Relaxed structures from a DFT study of Mn on Ni's site at the 1/2⟨110⟩ edge dislocation in Ni (Fm-3m)

They can include metastable forms and reference structures, such as a clean host or a free molecule. Learned potentials proposed many of the starting structures, and made any amorphous part.

The defect in the dipole's cell (MnNi743, net moment 481.1 μB), relaxed in RPBE with the first 506 atoms held:
744
Lattice="39.1815 0 0 0.065 24.6281 2.177 0 0 8.7077" pbc="T T T"
Ni 5.108 1.244 0.644
Ni 7.734 1.296 0.631
Ni 10.379 1.299 0.629
Ni 13.014 1.258 0.639
Ni 28.683 6.847 0.636
Ni 23.668 6.92 0.636
Ni 26.174 6.865 0.636
Ni 31.193 6.863 0.636
Ni 33.701 6.915 0.635
Ni 21.172 7.009 0.636
Ni 36.202 7.001 0.634
Ni 18.698 7.128 0.649
Ni 38.684 7.111 0.64
Ni 20.858 0.911 0.698
Ni 18.248 1.038 0.679
Ni 2.495 1.144 0.663
Ni 15.633 1.165 0.658
Ni 1.95 7.242 0.672
Ni 16.267 7.271 0.694
Ni 4.35 7.377 0.751
Ni 13.881 7.39 0.792
Ni 6.726 7.414 0.866
Ni 9.112 7.386 0.933
Ni 11.504 7.396 0.901
Ni 17.029 3.124 1.344
Ni 3.725 3.226 1.322
Ni 14.4 3.247 1.309
Ni 6.372 3.305 1.284
Ni 9.052 3.316 1.261
Ni 11.738 3.307 1.273
Ni 24.807 2.797 1.403
Ni 22.227 2.881 1.39
Ni 19.637 2.994 1.37
Ni 37.691 2.981 1.375
Ni 1.107 3.103 1.352
Ni 24.971 8.947 1.364
Ni 27.45 8.913 1.356
Ni 29.931 8.911 1.356
Ni 32.411 8.943 1.363
Ni 22.498 9.021 1.375
Ni 34.887 9.013 1.372
Ni 20.04 9.131 1.393
Ni 37.35 9.117 1.386
Ni 0.614 9.246 1.412
Ni 17.6 9.268 1.424
Ni 20.211 15.354 1.45
Ni 3.046 9.382 1.454
Ni 15.171 9.404 1.471
Ni 5.475 9.473 1.51
Ni 12.743 9.474 1.529
Ni 17.768 15.489 1.479
Ni 2.919 15.581 1.495
Ni 15.308 15.595 1.495
Ni 5.393 15.655 1.505
Ni 7.874 15.692 1.512
Ni 10.355 15.694 1.513
Ni 12.835 15.663 1.506
Ni 7.901 9.487 1.557
Ni 10.321 9.48 1.565
Ni 7.706 5.32 1.839
Ni 10.4 5.315 1.826
Ni 4.979 5.29 1.928
Ni 13.115 5.297 1.888
Ni 18.449 5.08 2.047
Ni 2.304 5.186 2.016
Ni 15.824 5.208 1.991
Ni 26.131 4.813 2.101
Ni 28.675 4.793 2.104
Ni 31.219 4.811 2.102
Ni 23.583 4.872 2.093
Ni 33.765 4.868 2.095
Ni 21.026 4.964 2.076
Ni 36.318 4.956 2.081
Ni 38.884 5.065 2.058
Ni 23.775 11.042 2.103
Ni 21.322 11.14 2.126
Ni 38.519 11.255 2.146
Ni 6.521 23.87 2.143
Ni 9.123 23.899 2.14
Ni 11.729 23.88 2.143
Ni 18.88 11.273 2.152
Ni 1.777 11.389 2.175
Ni 16.441 11.41 2.183
Ni 4.22 11.498 2.208
Ni 13.998 11.509 2.219
Ni 6.668 11.551 2.242
Ni 21.547 17.353 2.184
Ni 19.109 17.493 2.223
Ni 16.632 17.608 2.233
Ni 4.101 17.68 2.233
Ni 6.608 17.737 2.232
Ni 11.627 17.743 2.233
Ni 14.134 17.693 2.233
Ni 9.118 17.758 2.233
Ni 22.154 23.455 2.208
Ni 19.539 23.582 2.188
Ni 1.325 23.69 2.171
Ni 16.931 23.709 2.169
Ni 3.924 23.797 2.155
Ni 14.329 23.814 2.152
Ni 9.111 11.559 2.261
Ni 11.552 11.55 2.251
Ni 1.19 1.083 2.85
Ni 16.941 1.103 2.846
Ni 3.801 1.199 2.83
Ni 14.324 1.217 2.825
Ni 6.419 1.277 2.813
Ni 9.055 1.302 2.806
Ni 11.7 1.285 2.81
Ni 29.938 6.85 2.813
Ni 24.92 6.888 2.813
Ni 27.428 6.852 2.813
Ni 32.447 6.885 2.813
Ni 22.418 6.961 2.812
Ni 34.953 6.954 2.812
Ni 19.931 7.065 2.817
Ni 37.446 7.053 2.812
Ni 0.732 7.174 2.829
Ni 17.476 7.196 2.843
Ni 22.589 13.151 2.85
Ni 22.16 0.853 2.884
Ni 19.554 0.973 2.865
Ni 3.156 7.313 2.882
Ni 15.07 7.342 2.914
Ni 20.15 13.279 2.883
Ni 0.512 13.399 2.909
Ni 17.709 13.417 2.911
Ni 2.961 13.516 2.931
Ni 15.26 13.531 2.935
Ni 5.305 19.762 2.947
Ni 7.85 19.805 2.942
Ni 10.393 19.809 2.942
Ni 12.938 19.773 2.947
Ni 5.539 7.412 2.986
Ni 12.693 7.405 3.028
Ni 5.42 13.593 2.951
Ni 7.882 13.627 2.967
Ni 10.342 13.628 2.97
Ni 12.802 13.6 2.956
Ni 20.642 19.477 3.014
Ni 18.051 19.599 2.978
Ni 2.755 19.685 2.958
Ni 15.489 19.701 2.958
Ni 7.917 7.398 3.088
Ni 10.31 7.385 3.107
Ni 7.709 3.316 3.446
Ni 10.396 3.313 3.439
Ni 38.988 3.041 3.541
Ni 18.335 3.058 3.535
Ni 2.413 3.166 3.515
Ni 15.718 3.189 3.505
Ni 5.044 3.275 3.48
Ni 13.074 3.287 3.467
Ni 26.21 8.926 3.536
Ni 28.69 8.908 3.532
Ni 31.171 8.923 3.536
Ni 23.733 8.979 3.546
Ni 33.65 8.973 3.544
Ni 23.518 2.835 3.574
Ni 20.934 2.935 3.558
Ni 21.267 9.072 3.56
Ni 36.121 9.061 3.555
Ni 18.818 9.197 3.583
Ni 38.576 9.179 3.574
Ni 1.832 9.315 3.608
Ni 16.385 9.34 3.623
Ni 21.427 15.282 3.606
Ni 18.992 15.424 3.644
Ni 3.975 21.765 3.647
Ni 6.55 21.832 3.638
Ni 11.697 21.841 3.638
Ni 14.274 21.78 3.647
Ni 9.123 21.859 3.636
Ni 4.26 9.437 3.658
Ni 13.957 9.45 3.677
Ni 6.689 9.487 3.714
Ni 9.111 9.482 3.743
Ni 11.531 9.481 3.729
Ni 1.686 15.53 3.666
Ni 16.54 15.546 3.665
Ni 4.155 15.623 3.677
Ni 14.072 15.634 3.678
Ni 6.633 15.678 3.686
Ni 9.115 15.697 3.69
Ni 11.595 15.683 3.687
Ni 19.453 21.563 3.685
Ni 16.857 21.684 3.663
Ni 9.055 5.318 4.001
Ni 11.751 5.312 4.023
Ni 6.346 5.315 4.052
Ni 14.48 5.262 4.12
Ni 19.742 5.019 4.241
Ni 37.598 5.008 4.248
Ni 0.997 5.125 4.218
Ni 17.145 5.144 4.201
Ni 3.63 5.245 4.156
Ni 24.858 4.838 4.275
Ni 27.404 4.798 4.28
Ni 29.947 4.797 4.28
Ni 32.491 4.835 4.277
Ni 22.306 4.915 4.263
Ni 35.04 4.909 4.266
Ni 25.005 11.011 4.269
Ni 22.548 11.086 4.291
Ni 20.1 11.204 4.315
Ni 0.557 11.322 4.337
Ni 17.661 11.343 4.344
Ni 2.625 23.747 4.339
Ni 5.222 23.839 4.325
Ni 15.63 23.765 4.337
Ni 7.821 23.89 4.318
Ni 10.426 23.895 4.318
Ni 13.029 23.852 4.323
Ni 2.998 11.449 4.368
Ni 5.444 11.532 4.402
Ni 12.774 11.536 4.413
Ni 15.22 11.467 4.377
Ni 7.89 11.559 4.431
Ni 10.331 11.557 4.436
Ni 20.335 17.426 4.386
Ni 2.849 17.64 4.411
Ni 17.874 17.554 4.407
Ni 5.354 17.713 4.409
Ni 12.881 17.723 4.41
Ni 15.385 17.654 4.41
Ni 7.863 17.752 4.409
Ni 10.373 17.755 4.41
Ni 20.846 23.517 4.375
Ni 18.234 23.647 4.355
Ni 18.248 1.038 5.032
Ni 2.495 1.144 5.017
Ni 5.109 1.244 4.998
Ni 15.633 1.165 5.012
Ni 7.734 1.296 4.985
Ni 10.379 1.299 4.983
Ni 13.014 1.258 4.993
Ni 28.683 6.847 4.99
Ni 23.668 6.92 4.989
Ni 26.174 6.865 4.99
Ni 31.193 6.863 4.99
Ni 33.701 6.915 4.989
Ni 21.172 7.009 4.99
Ni 36.202 7.001 4.988
Ni 18.698 7.128 5.003
Ni 38.684 7.111 4.994
Ni 1.95 7.242 5.026
Ni 16.267 7.271 5.048
Ni 21.369 13.211 5.044
Ni 20.858 0.911 5.052
Ni 4.35 7.376 5.105
Ni 13.881 7.39 5.146
Ni 18.93 13.349 5.075
Ni 1.735 13.461 5.097
Ni 16.486 13.479 5.1
Ni 4.189 13.56 5.118
Ni 6.651 13.615 5.137
Ni 9.112 13.63 5.148
Ni 11.572 13.618 5.142
Ni 14.032 13.571 5.123
Ni 4.031 19.727 5.128
Ni 14.212 19.741 5.128
Ni 16.768 19.653 5.144
Ni 6.578 19.788 5.12
Ni 9.122 19.812 5.119
Ni 11.665 19.796 5.121
Ni 6.726 7.414 5.22
Ni 19.341 19.54 5.171
Ni 9.112 7.386 5.287
Ni 11.504 7.395 5.255
Ni 6.372 3.305 5.638
Ni 9.051 3.316 5.615
Ni 11.738 3.307 5.626
Ni 22.227 2.881 5.744
Ni 19.637 2.994 5.724
Ni 37.691 2.981 5.728
Ni 1.107 3.103 5.706
Ni 17.029 3.124 5.698
Ni 3.725 3.226 5.675
Ni 14.4 3.247 5.663
Ni 24.971 8.947 5.717
Ni 27.45 8.913 5.71
Ni 29.931 8.911 5.71
Ni 32.411 8.943 5.716
Ni 22.498 9.021 5.729
Ni 34.887 9.013 5.726
Ni 20.04 9.131 5.746
Ni 37.35 9.117 5.739
Ni 24.807 2.797 5.757
Ni 0.614 9.246 5.765
Ni 17.6 9.268 5.778
Ni 3.046 9.382 5.808
Ni 15.171 9.404 5.825
Ni 20.211 15.354 5.804
Ni 17.768 15.489 5.833
Ni 2.919 15.581 5.849
Ni 15.308 15.595 5.849
Ni 18.153 21.625 5.85
Ni 2.686 21.719 5.832
Ni 15.564 21.736 5.831
Ni 5.263 21.803 5.819
Ni 12.985 21.815 5.818
Ni 7.837 21.851 5.813
Ni 10.41 21.855 5.814
Ni 5.475 9.473 5.864
Ni 7.901 9.487 5.911
Ni 10.321 9.48 5.919
Ni 12.743 9.474 5.883
Ni 5.393 15.655 5.858
Ni 7.874 15.692 5.866
Ni 10.355 15.694 5.867
Ni 12.835 15.663 5.86
Ni 20.758 21.497 5.875
Ni 7.706 5.32 6.193
Ni 10.4 5.315 6.18
Ni 13.115 5.297 6.241
Ni 15.824 5.208 6.345
Ni 4.98 5.29 6.282
Ni 23.583 4.872 6.447
Ni 33.765 4.868 6.449
Ni 21.026 4.964 6.43
Ni 36.318 4.956 6.435
Ni 18.449 5.08 6.401
Ni 38.884 5.065 6.412
Ni 2.304 5.186 6.37
Ni 26.131 4.813 6.455
Ni 28.675 4.793 6.458
Ni 31.219 4.811 6.456
Ni 23.775 11.042 6.457
Ni 21.322 11.14 6.479
Ni 18.88 11.273 6.506
Ni 38.519 11.255 6.5
Ni 1.777 11.389 6.529
Ni 16.441 11.41 6.537
Ni 21.547 17.353 6.537
Ni 19.539 23.582 6.542
Ni 1.325 23.69 6.525
Ni 16.931 23.709 6.523
Ni 3.924 23.797 6.508
Ni 14.329 23.814 6.506
Ni 6.521 23.87 6.497
Ni 9.123 23.899 6.494
Ni 11.729 23.88 6.496
Ni 4.22 11.498 6.562
Ni 13.998 11.509 6.572
Ni 6.668 11.551 6.596
Ni 9.111 11.559 6.614
Ni 11.552 11.55 6.605
Ni 19.109 17.493 6.577
Ni 16.632 17.608 6.587
Ni 4.101 17.68 6.587
Ni 6.608 17.737 6.586
Ni 11.627 17.743 6.587
Ni 14.134 17.693 6.587
Ni 9.118 17.758 6.587
Ni 22.154 23.455 6.562
Ni 22.16 0.853 7.238
Ni 19.554 0.973 7.219
Ni 1.19 1.083 7.204
Ni 16.941 1.103 7.2
Ni 3.801 1.199 7.184
Ni 14.324 1.217 7.179
Ni 6.419 1.277 7.167
Ni 9.056 1.302 7.16
Ni 11.699 1.285 7.164
Ni 29.938 6.85 7.167
Ni 24.92 6.888 7.167
Ni 27.428 6.852 7.167
Ni 32.447 6.885 7.167
Ni 22.418 6.961 7.166
Ni 34.953 6.954 7.166
Ni 19.931 7.065 7.171
Ni 37.446 7.053 7.167
Ni 0.732 7.174 7.183
Ni 17.476 7.196 7.197
Ni 3.156 7.313 7.236
Ni 22.589 13.151 7.204
Ni 20.15 13.279 7.237
Ni 15.07 7.342 7.268
Ni 5.539 7.412 7.34
Ni 0.512 13.399 7.263
Ni 17.709 13.417 7.265
Ni 2.961 13.516 7.285
Ni 15.26 13.531 7.289
Ni 5.42 13.593 7.305
Ni 7.882 13.627 7.321
Ni 10.342 13.628 7.324
Ni 12.802 13.6 7.31
Ni 18.051 19.599 7.332
Ni 2.755 19.685 7.312
Ni 15.489 19.701 7.312
Ni 5.305 19.762 7.3
Ni 7.85 19.805 7.296
Ni 10.393 19.809 7.296
Ni 12.938 19.773 7.301
Ni 7.917 7.398 7.442
Ni 12.694 7.405 7.382
Ni 20.642 19.477 7.368
Ni 10.31 7.385 7.461
Ni 5.044 3.275 7.834
Ni 7.709 3.316 7.8
Ni 10.396 3.314 7.793
Ni 13.074 3.287 7.821
Ni 23.518 2.835 7.928
Ni 20.934 2.935 7.912
Ni 38.988 3.041 7.895
Ni 18.335 3.058 7.889
Ni 2.413 3.167 7.869
Ni 15.718 3.19 7.859
Ni 26.21 8.926 7.89
Ni 28.69 8.908 7.886
Ni 31.171 8.923 7.89
Ni 23.733 8.979 7.9
Ni 33.65 8.973 7.898
Ni 21.267 9.072 7.914
Ni 36.121 9.061 7.909
Ni 18.818 9.197 7.937
Ni 38.576 9.179 7.928
Ni 1.832 9.315 7.962
Ni 16.385 9.34 7.977
Ni 4.26 9.437 8.012
Ni 13.957 9.45 8.031
Ni 21.427 15.282 7.961
Ni 18.992 15.424 7.998
Ni 1.686 15.53 8.02
Ni 16.54 15.546 8.019
Ni 4.155 15.623 8.031
Ni 14.072 15.634 8.032
Ni 6.633 15.678 8.04
Ni 9.115 15.697 8.045
Ni 11.595 15.683 8.042
Ni 19.453 21.563 8.038
Ni 16.857 21.684 8.016
Ni 3.975 21.765 8.001
Ni 6.55 21.832 7.992
Ni 11.697 21.841 7.992
Ni 14.274 21.78 8.001
Ni 9.123 21.859 7.99
Ni 6.689 9.487 8.068
Ni 9.111 9.482 8.098
Ni 11.531 9.481 8.083
Ni 6.346 5.315 8.406
Ni 9.054 5.318 8.355
Ni 11.751 5.312 8.377
Ni 3.63 5.245 8.51
Ni 14.48 5.262 8.474
Ni 24.858 4.838 8.629
Ni 27.404 4.798 8.634
Ni 29.947 4.797 8.635
Ni 32.491 4.835 8.631
Ni 22.306 4.915 8.617
Ni 35.04 4.909 8.62
Ni 19.742 5.019 8.595
Ni 37.598 5.008 8.602
Ni 0.997 5.125 8.572
Ni 17.145 5.144 8.556
Ni 25.005 11.011 8.623
Ni 22.548 11.086 8.645
Ni 20.1 11.204 8.669
Ni 0.557 11.322 8.691
Ni 17.661 11.343 8.698
Ni 2.998 11.449 8.722
Ni 15.22 11.467 8.731
Ni 20.335 17.426 8.74
Ni 20.846 23.517 8.729
Ni 18.234 23.647 8.709
Ni 2.625 23.747 8.694
Ni 5.222 23.839 8.679
Ni 15.63 23.765 8.691
Ni 7.821 23.89 8.672
Ni 10.426 23.895 8.672
Ni 13.029 23.852 8.677
Ni 5.444 11.532 8.757
Ni 12.774 11.536 8.767
Ni 7.89 11.559 8.785
Ni 10.331 11.557 8.79
Ni 2.85 17.64 8.765
Ni 17.874 17.554 8.761
Ni 5.354 17.713 8.763
Ni 12.881 17.723 8.764
Ni 15.385 17.654 8.764
Ni 7.863 17.752 8.763
Ni 10.373 17.755 8.764
Ni 21.369 13.211 9.398
Ni 18.93 13.349 9.429
Ni 1.735 13.461 9.452
Ni 16.486 13.479 9.454
Ni 4.189 13.56 9.472
Ni 6.651 13.615 9.491
Ni 9.112 13.63 9.502
Ni 11.572 13.618 9.496
Ni 14.032 13.571 9.477
Ni 19.341 19.54 9.525
Ni 4.031 19.727 9.482
Ni 14.212 19.741 9.482
Ni 16.768 19.653 9.498
Ni 6.578 19.788 9.475
Ni 9.121 19.812 9.473
Ni 11.665 19.796 9.475
Ni 20.758 21.497 10.229
Ni 18.153 21.625 10.204
Ni 2.686 21.719 10.186
Ni 15.564 21.736 10.185
Ni 5.263 21.803 10.173
Ni 12.985 21.815 10.173
Ni 7.837 21.851 10.168
Ni 10.41 21.855 10.168
Ni 26.061 0.73 0.724
Ni 28.665 0.707 0.725
Ni 31.268 0.728 0.722
Ni 23.459 0.802 0.715
Ni 33.866 0.799 0.712
Ni 36.464 0.901 0.698
Ni 39.068 1.022 0.682
Ni 25.067 15.134 1.347
Ni 27.382 2.753 1.407
Ni 29.956 2.751 1.408
Ni 32.529 2.794 1.403
Ni 35.106 2.876 1.391
Ni 32.336 15.117 1.356
Ni 22.639 15.216 1.405
Ni 34.764 15.21 1.412
Ni 37.194 15.344 1.454
Ni 0.457 15.472 1.481
Ni 28.703 17.217 1.935
Ni 26.312 17.204 1.982
Ni 31.081 17.159 1.974
Ni 26.234 10.99 2.083
Ni 28.694 10.972 2.075
Ni 31.156 10.983 2.084
Ni 33.618 11.033 2.102
Ni 36.074 11.129 2.122
Ni 23.937 17.224 2.093
Ni 33.453 17.224 2.115
Ni 35.857 17.35 2.193
Ni 38.303 17.479 2.226
Ni 1.602 17.591 2.234
Ni 27.406 23.307 2.235
Ni 30.052 23.305 2.234
Ni 24.771 23.356 2.227
Ni 32.679 23.352 2.222
Ni 35.293 23.449 2.204
Ni 37.904 23.57 2.188
Ni 27.477 13.047 2.788
Ni 29.918 13.039 2.791
Ni 25.033 13.073 2.814
Ni 32.365 13.062 2.818
Ni 27.359 0.716 2.904
Ni 29.968 0.712 2.901
Ni 24.758 0.762 2.898
Ni 32.567 0.759 2.895
Ni 35.167 0.849 2.884
Ni 37.766 0.961 2.868
Ni 34.813 13.14 2.851
Ni 37.253 13.267 2.882
Ni 36.811 19.467 3.005
Ni 0.2 19.583 2.976
Ni 23.29 19.355 3.088
Ni 34.18 19.354 3.065
Ni 26.005 19.295 3.188
Ni 28.707 19.288 3.217
Mn 31.439 19.267 3.179
Ni 26.28 15.123 3.499
Ni 28.7 15.12 3.478
Ni 31.119 15.108 3.506
Ni 28.669 2.746 3.585
Ni 26.095 2.769 3.583
Ni 31.242 2.767 3.583
Ni 33.817 2.831 3.575
Ni 36.396 2.926 3.561
Ni 33.551 15.149 3.56
Ni 23.853 15.164 3.553
Ni 35.978 15.275 3.611
Ni 38.415 15.41 3.646
Ni 32.754 21.333 3.744
Ni 22.066 21.432 3.714
Ni 35.38 21.428 3.707
Ni 37.988 21.551 3.684
Ni 1.396 21.667 3.664
Ni 24.704 21.328 3.75
Ni 27.379 21.292 3.776
Ni 30.057 21.301 3.779
Ni 27.505 17.215 4.121
Ni 29.896 17.211 4.13
Ni 25.124 17.199 4.211
Ni 32.285 17.153 4.244
Ni 27.464 10.978 4.254
Ni 29.925 10.974 4.255
Ni 32.387 11.003 4.27
Ni 34.847 11.076 4.289
Ni 37.297 11.19 4.31
Ni 22.746 17.28 4.322
Ni 34.657 17.279 4.334
Ni 37.077 17.416 4.391
Ni 0.359 17.537 4.409
Ni 26.083 23.326 4.41
Ni 28.713 23.316 4.418
Ni 31.368 23.323 4.406
Ni 23.461 23.401 4.395
Ni 33.999 23.409 4.395
Ni 36.602 23.51 4.374
Ni 39.207 23.632 4.357
Ni 39.068 1.022 5.036
Ni 28.698 13.044 4.962
Ni 31.14 13.045 4.979
Ni 23.811 13.104 5.009
Ni 26.256 13.056 4.975
Ni 33.59 13.092 5.012
Ni 36.033 13.201 5.044
Ni 26.059 0.732 5.08
Ni 28.666 0.704 5.079
Ni 31.269 0.728 5.075
Ni 23.459 0.803 5.069
Ni 33.865 0.796 5.066
Ni 36.465 0.901 5.053
Ni 38.472 13.334 5.073
Ni 1.479 19.637 5.143
Ni 21.955 19.413 5.221
Ni 35.495 19.407 5.206
Ni 38.096 19.526 5.166
Ni 24.65 19.314 5.32
Ni 32.821 19.294 5.31
Ni 27.369 19.289 5.388
Ni 30.046 19.284 5.408
Ni 35.105 2.874 5.745
Ni 25.068 15.134 5.701
Ni 27.491 15.122 5.66
Ni 29.91 15.115 5.664
Ni 32.334 15.108 5.718
Ni 27.383 2.752 5.762
Ni 29.956 2.751 5.761
Ni 32.529 2.794 5.757
Ni 22.64 15.215 5.758
Ni 34.763 15.208 5.764
Ni 37.194 15.344 5.808
Ni 0.457 15.473 5.835
Ni 0.102 21.61 5.85
Ni 26.038 21.302 5.944
Ni 31.414 21.284 5.926
Ni 23.382 21.372 5.908
Ni 34.068 21.367 5.898
Ni 36.685 21.489 5.871
Ni 28.718 21.292 5.958
Ni 26.312 17.205 6.334
Ni 28.701 17.219 6.288
Ni 31.089 17.189 6.344
Ni 26.234 10.99 6.437
Ni 28.694 10.973 6.428
Ni 31.156 10.984 6.438
Ni 23.937 17.223 6.447
Ni 33.618 11.033 6.456
Ni 36.073 11.129 6.476
Ni 33.465 17.21 6.465
Ni 35.86 17.348 6.547
Ni 37.904 23.57 6.542
Ni 38.304 17.479 6.58
Ni 1.602 17.591 6.588
Ni 27.4 23.311 6.593
Ni 30.051 23.302 6.583
Ni 32.68 23.348 6.571
Ni 24.771 23.356 6.581
Ni 35.297 23.449 6.561
Ni 27.477 13.047 7.141
Ni 29.918 13.042 7.144
Ni 32.567 0.758 7.249
Ni 35.164 0.846 7.236
Ni 37.765 0.96 7.221
Ni 25.033 13.073 7.168
Ni 32.365 13.061 7.174
Ni 34.812 13.142 7.205
Ni 37.252 13.267 7.236
Ni 27.363 0.711 7.256
Ni 29.968 0.711 7.255
Ni 24.759 0.762 7.252
Ni 0.199 19.583 7.33
Ni 34.186 19.346 7.419
Ni 23.292 19.355 7.442
Ni 36.803 19.467 7.36
Ni 26.016 19.295 7.544
Ni 31.432 19.283 7.53
Ni 28.694 19.286 7.577
Ni 28.698 15.119 7.833
Ni 28.669 2.746 7.939
Ni 26.095 2.769 7.937
Ni 31.242 2.767 7.937
Ni 33.816 2.831 7.929
Ni 36.396 2.925 7.914
Ni 26.279 15.123 7.853
Ni 31.12 15.112 7.862
Ni 23.853 15.164 7.907
Ni 33.55 15.153 7.918
Ni 35.977 15.275 7.965
Ni 38.414 15.41 8
Ni 37.987 21.55 8.037
Ni 1.396 21.667 8.017
Ni 24.705 21.327 8.104
Ni 27.376 21.295 8.136
Ni 30.071 21.28 8.122
Ni 32.745 21.316 8.088
Ni 22.067 21.431 8.067
Ni 35.379 21.427 8.063
Ni 27.503 17.214 8.477
Ni 29.895 17.204 8.477
Ni 27.464 10.977 8.607
Ni 29.925 10.974 8.608
Ni 32.388 11.002 8.624
Ni 34.847 11.076 8.643
Ni 25.124 17.199 8.565
Ni 32.275 17.183 8.577
Ni 37.297 11.19 8.664
Ni 22.746 17.28 8.676
Ni 34.654 17.277 8.693
Ni 37.075 17.416 8.745
Ni 31.368 23.327 8.749
Ni 23.462 23.4 8.749
Ni 33.985 23.393 8.744
Ni 36.6 23.509 8.728
Ni 39.206 23.631 8.71
Ni 0.358 17.538 8.763
Ni 26.084 23.327 8.765
Ni 28.731 23.299 8.766
Ni 28.695 13.039 9.315
Ni 31.141 13.044 9.332
Ni 26.255 13.056 9.329
Ni 23.81 13.104 9.363
Ni 33.59 13.093 9.366
Ni 36.033 13.202 9.398
Ni 38.472 13.334 9.427
Ni 38.096 19.526 9.519
Ni 1.48 19.636 9.496
Ni 32.823 19.305 9.632
Ni 21.955 19.413 9.575
Ni 35.493 19.407 9.564
Ni 24.65 19.314 9.672
Ni 27.37 19.288 9.748
Ni 30.066 19.276 9.727
Ni 27.489 15.122 10.014
Ni 29.903 15.097 10.016
Ni 36.685 21.488 10.226
Ni 0.102 21.61 10.204
Ni 26.038 21.301 10.299
Ni 28.733 21.283 10.311
Ni 31.412 21.297 10.28
Ni 23.382 21.372 10.262
Ni 34.06 21.366 10.254
